Relaxed structures from a DFT study of a regular Zn-O bond near the interface of amorphous Al2O3 on amorphous InGa3Zn2O8

They can include metastable forms and reference structures, such as a clean host or a free molecule. Learned potentials proposed many of the starting structures, and made any amorphous part.

A reaction's end (Al52Ga30H2In10O158Zn20), relaxed in r2SCAN:
272
Lattice="11 0 0 0 11 0 0 0 25.3497" pbc="T T T"
Ga 8.366 3.95 0.186
O 7.995 9.302 0.195
O 0.333 9.996 0.335
H 9.875 0.925 0.533
In 2.53 3.911 0.452
Zn 3.547 0.704 0.607
O 5.688 7.169 0.814
Ga 5.538 5.224 0.981
Ga 3.351 7.353 1.036
Zn 8.275 1.031 1.134
O 8.965 5.477 1.127
Ga 9.753 9.092 1.064
O 5.773 3.206 1.201
O 3.679 5.497 1.16
O 1.484 7.687 1.171
In 0.015 6.145 1.263
O 2.984 2.284 1.649
Zn 10.937 2.682 1.71
O 8.955 2.876 1.655
O 3.276 10.161 1.729
Zn 1.395 10.218 2.011
O 6.604 0.481 2.07
O 0.743 4.377 2.322
O 9.169 10.472 2.308
O 9.895 7.738 2.37
O 0.692 1.084 2.563
Ga 5.946 2.086 2.626
O 5.98 5.469 2.827
Zn 8.312 6.388 2.765
O 3.933 7.84 2.775
O 7.271 8.011 3.019
Ga 5.641 7.267 3.282
Ga 2.48 1.849 3.362
Zn 8.664 3.662 3.37
Ga 3.848 9.823 3.442
In 7.318 10.028 3.408
Ga 10.284 0.307 3.603
O 4.552 2.472 3.831
O 0.431 9.744 3.754
Zn 4.724 4.488 3.882
O 0.963 6.653 3.851
O 7.207 2.473 3.962
Ga 10.746 8.01 4.003
Ga 1.246 4.754 4.075
O 2.914 0.295 4.204
O 8.68 5.263 4.339
Zn 2.794 7.107 4.309
O 5.46 9.788 4.327
O 9.883 1.98 4.431
O 1.744 2.946 4.611
O 3.102 5.207 4.689
O 8.722 10.734 4.933
O 5.269 7.212 5.144
O 3.033 8.844 5.063
Zn 1.712 10.258 5.236
Ga 8.198 1.579 5.288
Ga 5.372 2.385 5.526
O 5.817 4.205 5.641
O 10.011 7.976 5.663
O 0.493 4.715 5.839
Zn 10.571 3.01 5.99
Ga 4.73 8.836 5.95
O 6.573 1.102 6.111
In 7.713 5.006 6.223
Zn 4.744 5.844 6.356
In 2.41 3.848 6.52
O 8.622 2.913 6.603
Zn 10.701 6.314 6.635
O 3.964 2.389 6.739
In 9.085 9.549 6.699
O 0.556 10.289 6.728
O 4.54 10.422 6.971
O 7.041 9.134 7.146
O 0.89 2.486 7.47
O 9.129 5.731 7.501
O 1.292 7.045 7.498
Ga 6.305 10.8 7.451
O 6.26 5.982 7.633
Zn 1.466 0.634 7.741
O 3.607 5.088 7.738
O 4.216 8.021 7.772
Ga 0.825 8.737 7.813
O 8.74 0.233 8.088
Ga 4.384 1.905 8.446
O 10.079 8.877 8.501
In 7.969 2.248 8.561
Ga 3.837 9.755 8.627
O 6.076 1.192 8.719
Zn 2.86 6.702 8.701
In 6.156 7.796 8.76
O 3.099 0.697 8.86
Ga 5.388 4.823 8.931
O 2.028 9.454 8.951
Ga 0.336 2.739 9.248
O 7.071 4.028 9.188
Zn 8.723 5.148 9.272
O 9.62 3.235 9.57
O 4.444 3.287 9.647
O 5.503 9.727 9.56
O 0.214 0.859 9.703
O 1.579 3.967 9.837
Ga 9.547 10.928 9.777
Ga 9.477 7.918 9.948
O 4.828 6.303 9.956
O 7.753 7.329 9.98
Zn 1.886 0.005 10.342
O 10.03 6.24 10.396
Zn 6.268 0.241 10.57
O 8.181 1.016 10.572
O 2.088 6.918 10.624
Ga 3.049 3.353 10.826
O 9.768 9.488 11.005
In 0.717 5.406 11.198
O 3.013 9.806 11.317
O 2.422 1.738 11.476
In 9.145 2.602 11.689
Zn 7.843 6.304 11.736
Ga 4.435 6.363 11.758
Ga 2.2 8.295 11.874
O 3.535 4.669 12.04
O 5.302 1.044 12.053
O 10.994 3.53 12.072
O 8.202 4.464 12.152
O 6.081 6.902 12.407
Zn 3.656 0.189 12.504
O 10.277 1.05 12.811
Ga 1.049 1.555 12.758
Ga 9.858 9.119 12.857
O 3.498 7.474 12.96
O 8.517 7.832 12.97
O 0.639 8.346 12.984
O 0.669 5.658 13.3
Ga 6.185 1.875 13.394
O 1.953 0.062 13.47
Ga 6.755 8.243 13.526
O 8.029 2.119 13.623
O 5.989 3.683 13.685
Al 0.165 4.071 13.842
Zn 4.108 4.134 13.762
Al 7.832 4.095 13.836
O 6.592 10.042 13.755
O 1.383 2.789 14.026
Al 0.734 7.086 14.27
O 9.729 10.026 14.453
Ga 9.463 0.943 14.579
O 9.546 4.032 14.593
O 7.511 5.612 14.796
Al 3.771 7.515 14.786
O 4.222 5.717 15.002
O 5.532 1.367 15.107
O 5.789 7.626 15.081
O 3.42 9.319 15.063
Al 2.046 10.483 15.1
O 2.125 6.84 15.269
O 10.372 7.291 15.333
Al 6.504 10.853 15.289
O 3.326 3.444 15.507
Al 5.893 5.805 15.621
Al 8.809 6.503 15.704
Al 1.531 2.521 15.799
Al 2.562 5.156 15.846
O 8.088 0.392 15.897
O 10.581 1.916 15.883
O 0.86 4.311 15.856
O 2.348 0.956 16.019
Al 9.997 9 15.961
O 0.743 9.654 16.005
O 8.304 8.219 16.07
Al 4.838 2.714 16.15
Al 9.873 3.588 16.372
O 5.862 4.144 16.485
O 5.793 9.82 16.501
Al 6.64 8.23 16.723
Al 4.128 9.371 16.703
O 8.169 2.899 16.949
O 9.06 5.209 16.928
O 4.131 7.665 17.015
O 6.742 6.393 17.178
Al 7.388 4.45 17.359
Al 8.056 1.235 17.455
O 4.398 1.956 17.642
O 2.671 5.32 17.595
O 2.994 10.205 17.637
O 1.652 2.587 17.743
Al 1.242 9.634 17.728
Al 2.782 1.034 17.881
O 10.274 9.131 18.039
Al 2.96 6.993 18.14
O 10.426 3.492 18.184
O 1.496 7.975 18.215
O 6.632 0.645 18.316
Al 1.299 4.351 18.331
O 6.97 8.579 18.445
O 1.014 0.231 18.524
O 9.461 0.829 18.455
Al 0.027 1.819 18.493
O 0.231 5.749 18.584
Al 9.571 5.084 18.945
Al 7.361 6.873 18.916
Al 10.865 7.455 18.943
O 7.623 4.811 19.082
O 9.107 6.898 19.083
Al 5.223 1.582 19.188
Al 9.543 10.249 19.289
Al 6.493 10.102 19.363
O 3.496 0.943 19.657
O 4.86 9.378 19.667
O 3.551 6.824 19.777
O 6.019 2.978 20.075
O 1.994 4.252 20.058
O 6.061 6.48 20.065
O 0.584 1.903 20.206
O 8.07 10.095 20.226
Al 1.127 0.153 20.405
Al 6.241 4.752 20.506
O 5.842 0.521 20.619
Al 5.01 7.851 20.646
O 2.231 9.726 20.552
O 9.896 4.723 20.673
O 0.305 7.512 20.667
O 10.586 10.287 20.67
Al 3.89 10.482 20.669
Al 3.039 5.509 20.813
Al 1.412 3.025 21.226
Al 6.631 1.927 21.424
O 4.476 4.655 21.408
Al 0.154 5.844 21.531
Al 1.849 8.151 21.531
O 6.348 8.57 21.645
O 8.309 2.372 21.93
O 1.904 6.251 21.93
O 3.699 8.197 21.901
Al 7.704 9.562 21.881
O 7.284 4.913 22.014
Al 8.97 4.236 22.135
O 1.155 0.384 22.192
O 2.804 2.45 22.225
O 0.524 3.955 22.395
Al 10.738 10.134 22.459
O 4.044 10.909 22.477
Al 4.215 3.429 22.669
O 9.199 9.033 22.692
O 5.711 2.499 22.82
O 9.91 6.055 22.773
O 7.222 0.036 22.933
Al 2.606 0.818 23.002
O 0.927 8.841 23.041
Al 8.476 1.365 23.407
Al 6.667 5.78 23.441
O 5.117 6.452 23.506
Al 4.309 7.959 23.511
O 10.016 0.454 23.57
Al 9.374 7.477 23.573
Al 5.486 10.818 23.567
O 9.346 3.811 23.917
O 7.696 7.107 24.043
Al 0.109 3.96 24.072
O 5.511 9.158 24.204
O 4.108 3.543 24.419
O 2.076 0.574 24.629
O 2.994 8.101 24.672
H 8.166 9.813 24.734
O 7.603 2.047 24.812
Al 5.766 2.625 24.77
O 6.691 4.613 24.826
Al 1.166 8.451 24.83
Al 0.279 0.756 24.916
O 5.101 0.933 24.855
O 0.994 5.145 24.997
O 10.369 7.782 25.013
O 0.518 2.567 25.107
Al 6.649 8.116 25.081

A reaction's end (Al52Ga30H2In10O158Zn20), relaxed in HSE06:
272
Lattice="11 0 0 0 11 0 0 0 25.3497" pbc="T T T"
H 7.624 10.311 0.033
Ga 8.327 3.923 0.131
O 0.268 9.857 0.265
In 2.534 3.867 0.385
O 7.879 8.858 0.543
Zn 3.584 0.683 0.67
O 5.511 7.124 0.705
Ga 5.493 5.198 0.977
Ga 3.442 7.297 0.986
Ga 9.623 8.985 0.959
Zn 8.016 1.01 1.117
O 5.747 3.204 1.199
O 3.633 5.421 1.188
O 8.939 5.354 1.216
In 10.976 6.143 1.238
O 1.514 7.683 1.178
O 8.954 2.741 1.535
O 0.34 0.96 1.736
O 2.953 2.3 1.691
Zn 10.955 2.842 1.668
O 3.284 10.126 1.745
Zn 1.451 9.648 1.865
O 9.039 10.538 2.119
O 6.42 0.474 2.18
O 0.645 4.459 2.4
O 9.914 7.725 2.37
Ga 5.967 2.151 2.657
O 5.964 5.509 2.81
Zn 8.303 6.423 2.768
O 3.919 7.812 2.766
Ga 10.336 0.333 3.18
Zn 8.686 3.707 3.195
O 7.258 7.951 3.263
Ga 5.598 7.285 3.353
In 7.282 9.982 3.366
Ga 2.787 2.018 3.474
Ga 3.825 9.861 3.459
O 0.401 9.797 3.597
O 7.286 2.522 3.91
O 4.61 2.558 3.901
Zn 4.746 4.599 3.941
O 0.979 6.715 3.942
Ga 10.734 8.045 3.999
O 2.852 0.354 4.14
Ga 1.233 4.815 4.113
O 10.01 1.815 4.268
O 8.725 5.229 4.29
Zn 2.828 7.123 4.337
O 5.418 9.75 4.345
O 1.721 2.945 4.597
O 3.079 5.184 4.712
O 8.599 10.674 4.896
O 2.952 8.924 5.031
Zn 1.603 10.336 5.141
Ga 8.281 1.527 5.157
O 5.075 7.209 5.168
Ga 5.446 2.472 5.602
O 5.894 4.268 5.646
O 10.046 8.028 5.668
Zn 10.704 2.88 5.86
O 0.504 4.689 5.859
Ga 4.615 8.864 5.964
O 6.624 1.165 6.078
In 7.821 4.955 6.172
O 8.743 2.846 6.473
Zn 4.801 5.864 6.459
In 2.417 3.876 6.553
Zn 10.738 6.329 6.625
In 9.091 9.593 6.673
O 0.556 10.313 6.701
O 4.024 2.457 6.772
O 4.533 10.451 6.977
O 7.076 9.186 7.218
Ga 6.303 10.836 7.359
O 0.954 2.465 7.463
O 9.155 5.723 7.464
O 1.293 7.081 7.525
O 6.305 6.014 7.683
Zn 1.495 0.595 7.796
O 3.604 5.102 7.764
O 4.212 8.061 7.789
Ga 0.823 8.776 7.794
O 8.845 0.271 8.063
Ga 4.441 1.935 8.477
In 8.046 2.224 8.466
O 10.081 8.906 8.497
O 6.127 1.179 8.681
Zn 2.868 6.721 8.713
Ga 3.859 9.797 8.661
In 6.169 7.835 8.783
O 3.161 0.74 8.91
O 2.026 9.559 8.895
Ga 5.456 4.843 8.976
O 7.119 3.983 9.091
Ga 0.366 2.744 9.23
Zn 8.763 5.132 9.236
O 9.642 3.218 9.521
O 5.475 9.712 9.626
O 0.254 0.875 9.703
O 4.491 3.312 9.678
O 1.607 3.963 9.843
Ga 9.599 10.921 9.76
Ga 9.484 7.926 9.934
O 4.858 6.309 9.984
O 7.768 7.328 9.985
O 10.059 6.247 10.344
Zn 1.927 0.066 10.385
Zn 6.305 0.245 10.558
O 8.225 0.996 10.553
O 2.102 6.935 10.643
Ga 3.075 3.365 10.844
O 9.794 9.482 11.004
In 0.729 5.427 11.166
O 2.974 9.807 11.35
O 2.442 1.772 11.542
In 9.136 2.58 11.662
Zn 7.839 6.313 11.754
Ga 4.442 6.372 11.783
Ga 2.202 8.288 11.924
O 10.968 3.55 11.984
O 5.333 1.018 12.066
O 3.554 4.678 12.057
O 8.218 4.454 12.151
O 6.083 6.908 12.429
Zn 3.699 0.144 12.543
O 10.315 1.103 12.842
Ga 1.098 1.554 12.844
Ga 9.861 9.101 12.856
O 3.504 7.473 12.995
O 8.506 7.844 12.969
O 0.635 8.325 13.011
O 0.615 5.649 13.283
Ga 6.198 1.857 13.415
O 1.997 0.081 13.536
O 8.041 2.106 13.611
Ga 6.752 8.243 13.555
O 6.007 3.666 13.678
Al 0.065 4.054 13.701
Zn 4.137 4.147 13.783
Al 7.835 4.086 13.836
O 6.577 10.036 13.791
O 1.308 2.868 14.075
Al 0.712 7.051 14.286
O 9.728 10.029 14.437
Ga 9.46 0.948 14.589
O 9.554 4.022 14.602
O 7.521 5.604 14.798
Al 3.76 7.501 14.843
O 4.234 5.711 15.03
O 5.536 1.36 15.12
O 5.799 7.616 15.103
O 3.4 9.306 15.096
Al 2.043 10.483 15.169
O 2.11 6.781 15.263
O 10.349 7.286 15.34
Al 6.501 10.845 15.325
O 3.328 3.435 15.505
Al 5.906 5.795 15.633
Al 8.787 6.5 15.749
O 8.093 0.38 15.911
O 10.57 1.909 15.886
Al 1.48 2.522 15.851
Al 2.583 5.127 15.889
Al 9.984 9.003 15.944
O 2.326 0.975 16.048
O 0.708 9.666 16.042
O 0.89 4.285 16.11
O 8.302 8.228 16.093
Al 4.83 2.701 16.17
Al 9.881 3.569 16.396
O 5.868 4.128 16.481
O 5.778 9.806 16.523
Al 6.634 8.221 16.744
Al 4.112 9.367 16.739
O 9.052 5.181 16.932
O 8.169 2.872 16.952
O 4.103 7.654 16.997
O 6.759 6.38 17.173
Al 7.39 4.416 17.36
Al 8.06 1.213 17.481
O 2.715 5.318 17.627
O 2.946 10.21 17.627
O 4.398 1.944 17.659
O 1.633 2.537 17.809
Al 1.2 9.632 17.775
Al 2.77 1.034 17.925
O 10.275 9.123 18.105
O 10.398 3.467 18.214
Al 1.259 4.353 18.23
Al 2.951 6.991 18.15
O 1.49 7.968 18.222
O 6.633 0.615 18.328
O 9.459 0.822 18.487
O 6.933 8.538 18.469
O 0.975 0.205 18.606
Al 0.021 1.812 18.562
O 0.208 5.748 18.556
Al 9.566 5.067 18.945
Al 7.343 6.836 18.934
Al 10.843 7.444 18.94
O 7.598 4.788 19.078
O 9.087 6.87 19.079
Al 5.231 1.549 19.203
Al 9.559 10.256 19.346
Al 6.47 10.063 19.394
O 4.808 9.361 19.63
O 3.498 0.934 19.664
O 3.555 6.827 19.777
O 1.951 4.269 20.028
O 6.054 2.908 20.112
O 6.052 6.447 20.09
O 8.062 10.085 20.222
O 0.558 1.89 20.276
Al 1.069 0.148 20.496
Al 6.227 4.695 20.498
O 5.803 0.463 20.612
Al 4.995 7.844 20.63
O 2.195 9.756 20.595
O 9.893 4.701 20.662
O 0.289 7.508 20.653
Al 3.881 10.473 20.679
Al 3.017 5.501 20.782
O 10.523 10.319 20.79
Al 1.402 3.059 21.212
O 4.441 4.601 21.354
Al 6.658 1.82 21.474
Al 0.147 5.84 21.509
Al 1.821 8.158 21.52
O 6.332 8.626 21.587
O 1.901 6.267 21.906
O 3.682 8.238 21.877
Al 7.693 9.596 21.887
O 8.342 2.367 21.955
O 7.261 4.867 22.001
Al 8.959 4.242 22.118
O 2.762 2.433 22.229
O 1.088 0.382 22.298
O 0.544 4.009 22.387
O 4.015 10.925 22.494
Al 4.197 3.389 22.618
Al 10.706 10.172 22.604
O 9.869 6.066 22.713
O 7.179 0.154 22.812
O 5.692 2.483 22.811
O 9.157 9.081 22.768
Al 2.572 0.814 23.04
O 0.889 8.812 23.031
Al 8.504 1.39 23.445
Al 6.613 5.748 23.39
O 5.072 6.435 23.388
Al 9.316 7.463 23.546
Al 4.294 7.955 23.473
Al 5.471 10.82 23.557
O 10.002 0.501 23.89
O 9.354 3.845 23.906
O 7.642 7.056 23.966
Al 0.11 3.965 24.05
O 5.511 9.145 24.168
O 4.089 3.527 24.378
O 2.966 8.025 24.637
O 2.143 0.555 24.696
Al 5.736 2.636 24.731
O 7.575 2.14 24.783
O 6.639 4.626 24.819
Al 1.132 8.35 24.763
O 5.117 0.933 24.866
O 0.982 5.127 25.026
O 10.372 7.63 24.98
O 0.542 2.585 25.073
Al 6.624 8.049 25.062
H 7.442 10.998 25.052
Al 0.434 0.732 25.212

A reaction's end (Al52Ga30H2In10O158Zn20), relaxed in HSE06:
272
Lattice="11 0 0 0 11 0 0 0 25.3497" pbc="T T T"
Ga 8.316 3.936 0.099
H 7.696 9.842 0.099
O 0.301 9.957 0.247
In 2.47 3.893 0.327
O 7.811 8.904 0.38
Zn 3.562 0.768 0.688
O 5.592 7.152 0.872
Zn 7.985 0.982 1.01
Ga 5.473 5.198 0.998
Ga 3.398 7.318 0.999
Ga 9.638 9.055 0.986
O 3.616 5.453 1.137
O 5.706 3.214 1.199
O 8.951 5.365 1.201
O 1.508 7.764 1.2
In 10.981 6.205 1.293
O 8.881 2.742 1.515
Zn 10.883 2.946 1.588
O 0.272 1.061 1.666
O 2.912 2.37 1.69
O 3.296 10.193 1.732
Zn 1.46 9.743 1.846
O 6.457 0.487 2.163
O 9.038 10.46 2.177
O 0.604 4.501 2.422
O 9.88 7.757 2.384
Ga 5.978 2.159 2.647
O 5.955 5.479 2.827
Zn 8.298 6.422 2.784
O 3.885 7.859 2.753
Ga 10.335 0.388 3.123
Zn 8.664 3.699 3.187
Ga 5.59 7.292 3.212
O 7.248 7.98 3.218
In 7.27 10.009 3.417
Ga 2.773 2.068 3.469
Ga 3.811 9.905 3.451
O 0.406 9.857 3.577
O 7.259 2.531 3.937
O 4.606 2.565 3.893
O 0.976 6.76 3.926
Zn 4.737 4.613 3.973
Ga 10.74 8.104 3.99
O 2.82 0.395 4.118
Ga 1.215 4.852 4.12
O 9.988 1.83 4.248
O 8.714 5.223 4.287
Zn 2.834 7.154 4.335
O 5.399 9.829 4.353
O 1.702 2.974 4.609
O 3.061 5.209 4.715
O 8.565 10.695 4.947
O 2.943 8.963 5.021
O 5.064 7.24 5.09
Zn 1.592 10.374 5.136
Ga 8.278 1.545 5.171
Ga 5.439 2.484 5.596
O 5.877 4.282 5.665
O 10.061 8.066 5.664
Zn 10.709 2.903 5.835
O 0.497 4.721 5.864
Ga 4.619 8.883 5.929
O 6.627 1.207 6.124
In 7.809 4.966 6.171
Zn 4.804 5.936 6.432
O 8.757 2.864 6.473
In 2.417 3.902 6.551
Zn 10.728 6.358 6.621
In 9.086 9.604 6.688
O 0.574 10.333 6.715
O 4.008 2.46 6.765
O 4.531 10.461 6.974
O 7.072 9.195 7.226
Ga 6.298 10.844 7.361
O 0.945 2.491 7.459
O 9.142 5.755 7.457
O 1.293 7.09 7.524
O 3.629 5.122 7.749
O 6.303 6.042 7.663
Zn 1.504 0.633 7.778
O 4.217 8.061 7.753
Ga 0.832 8.79 7.795
O 8.841 0.279 8.075
Ga 4.431 1.933 8.468
In 8.027 2.227 8.45
O 10.086 8.91 8.497
Ga 3.856 9.79 8.642
O 6.112 1.172 8.702
Zn 2.869 6.736 8.707
In 6.167 7.843 8.779
O 3.146 0.739 8.9
Ga 5.422 4.853 8.929
O 2.039 9.526 8.922
O 7.095 3.992 9.045
Ga 0.347 2.748 9.225
Zn 8.745 5.135 9.216
O 9.62 3.22 9.518
O 5.455 9.701 9.632
O 0.247 0.88 9.708
O 4.476 3.314 9.664
O 1.599 3.96 9.839
Ga 9.592 10.927 9.768
Ga 9.481 7.923 9.925
O 4.848 6.314 9.97
O 7.764 7.33 9.986
O 10.047 6.241 10.343
Zn 1.919 0.051 10.374
Zn 6.288 0.238 10.561
O 8.213 0.987 10.566
O 2.101 6.927 10.644
Ga 3.068 3.358 10.837
O 9.79 9.478 11.003
In 0.723 5.423 11.153
O 2.961 9.809 11.369
O 2.439 1.768 11.548
In 9.122 2.57 11.657
Zn 7.84 6.3 11.745
Ga 4.439 6.362 11.771
Ga 2.202 8.28 11.922
O 10.961 3.532 11.97
O 5.325 1.009 12.077
O 3.554 4.668 12.053
O 8.211 4.441 12.161
O 6.081 6.888 12.427
Zn 3.681 0.151 12.549
Ga 1.088 1.555 12.842
Ga 9.855 9.088 12.849
O 10.305 1.104 12.852
O 3.502 7.456 12.993
O 8.505 7.827 12.972
O 0.632 8.314 13.008
O 0.604 5.633 13.27
Ga 6.191 1.844 13.423
O 1.977 0.082 13.544
O 8.033 2.097 13.625
Ga 6.748 8.223 13.551
O 6 3.652 13.693
Al 0.044 4.041 13.68
Zn 4.131 4.137 13.78
Al 7.829 4.067 13.845
O 6.576 10.015 13.796
O 1.288 2.868 14.086
Al 0.709 7.034 14.272
O 9.726 10.015 14.432
Ga 9.455 0.939 14.593
O 9.554 4.016 14.61
O 7.516 5.579 14.813
Al 3.753 7.479 14.84
O 4.231 5.691 15.036
O 5.531 1.343 15.129
O 5.805 7.594 15.107
O 3.389 9.29 15.084
Al 2.027 10.463 15.168
O 2.102 6.754 15.254
O 10.351 7.263 15.331
Al 6.499 10.828 15.326
O 3.317 3.417 15.508
Al 5.901 5.773 15.642
Al 8.795 6.472 15.745
O 8.092 0.359 15.915
O 10.565 1.895 15.903
Al 1.463 2.501 15.858
Al 2.573 5.105 15.888
Al 9.98 8.979 15.925
O 0.698 9.638 16.049
O 2.313 0.952 16.051
O 8.308 8.201 16.097
Al 4.821 2.684 16.176
O 0.873 4.267 16.153
Al 9.891 3.566 16.412
O 5.863 4.107 16.499
O 5.776 9.787 16.526
Al 6.637 8.201 16.739
Al 4.108 9.351 16.721
O 8.175 2.855 16.947
O 9.061 5.17 16.943
O 4.093 7.636 16.971
O 6.755 6.358 17.188
Al 7.401 4.398 17.36
Al 8.065 1.198 17.481
O 2.706 5.305 17.621
O 2.94 10.173 17.624
O 4.383 1.917 17.661
O 1.621 2.513 17.811
Al 1.189 9.593 17.785
Al 2.752 1 17.919
Al 2.956 6.975 18.135
O 10.282 9.093 18.141
Al 1.27 4.326 18.242
O 1.478 7.922 18.229
O 6.636 0.603 18.334
O 10.378 3.447 18.256
O 9.457 0.798 18.494
O 6.949 8.523 18.464
O 0.983 0.185 18.594
Al 0.017 1.79 18.569
O 0.214 5.695 18.679
Al 7.351 6.824 18.93
Al 9.556 5.026 19.023
Al 10.838 7.415 18.979
O 7.605 4.729 19.089
O 9.085 6.83 19.104
Al 5.213 1.521 19.202
Al 6.48 10.046 19.383
Al 9.563 10.238 19.365
O 4.829 9.329 19.631
O 3.479 0.893 19.665
O 3.613 6.797 19.735
O 2.031 4.215 20.003
O 6.023 2.872 20.134
O 6.083 6.416 20.096
O 8.06 10.063 20.24
O 0.569 1.877 20.274
Al 1.114 0.126 20.469
Al 6.228 4.662 20.486
O 5.777 0.417 20.606
Al 5.017 7.814 20.614
O 2.214 9.697 20.571
Al 3.052 5.485 20.742
O 0.255 7.494 20.695
Al 3.893 10.437 20.682
O 9.8 4.716 20.794
O 10.553 10.322 20.781
Al 1.446 3.034 21.201
O 4.486 4.664 21.417
Al 6.616 1.743 21.494
Al 0.197 5.805 21.544
Al 1.812 8.136 21.527
O 6.351 8.553 21.608
O 1.958 6.271 21.846
O 3.707 8.179 21.869
Al 7.697 9.545 21.901
O 8.307 2.201 21.982
O 7.24 4.784 22.002
Al 8.836 3.939 22.076
O 1.178 0.351 22.249
O 2.815 2.417 22.182
O 0.646 4.042 22.354
O 4.022 10.882 22.512
Al 4.206 3.389 22.61
Al 10.751 10.207 22.588
O 7.132 0.078 22.838
O 5.654 2.431 22.805
O 9.193 9.085 22.763
Al 2.61 0.835 23.027
O 10.312 6.123 23.011
O 0.906 8.822 23.044
Al 6.707 5.726 23.392
Al 4.283 8.058 23.483
Al 8.442 1.211 23.57
Al 9.449 7.493 23.574
Al 5.457 10.848 23.603
O 5.312 6.682 23.661
O 10.118 0.568 23.765
O 9.302 3.941 23.829
O 7.792 6.999 23.948
Al 0.04 4.321 23.957
O 5.495 9.197 24.212
O 4.085 3.576 24.357
O 2.968 8.065 24.649
O 2.143 0.718 24.682
O 7.52 2.252 24.711
Al 5.716 2.668 24.736
O 6.616 4.663 24.836
Al 1.13 8.416 24.793
O 5.111 0.964 24.898
Al 6.519 7.887 24.91
O 0.487 2.789 25.014
H 8.261 0.022 25.069
Al 0.421 0.874 25.144
O 1.016 5.29 25.056
O 10.352 7.757 25.078
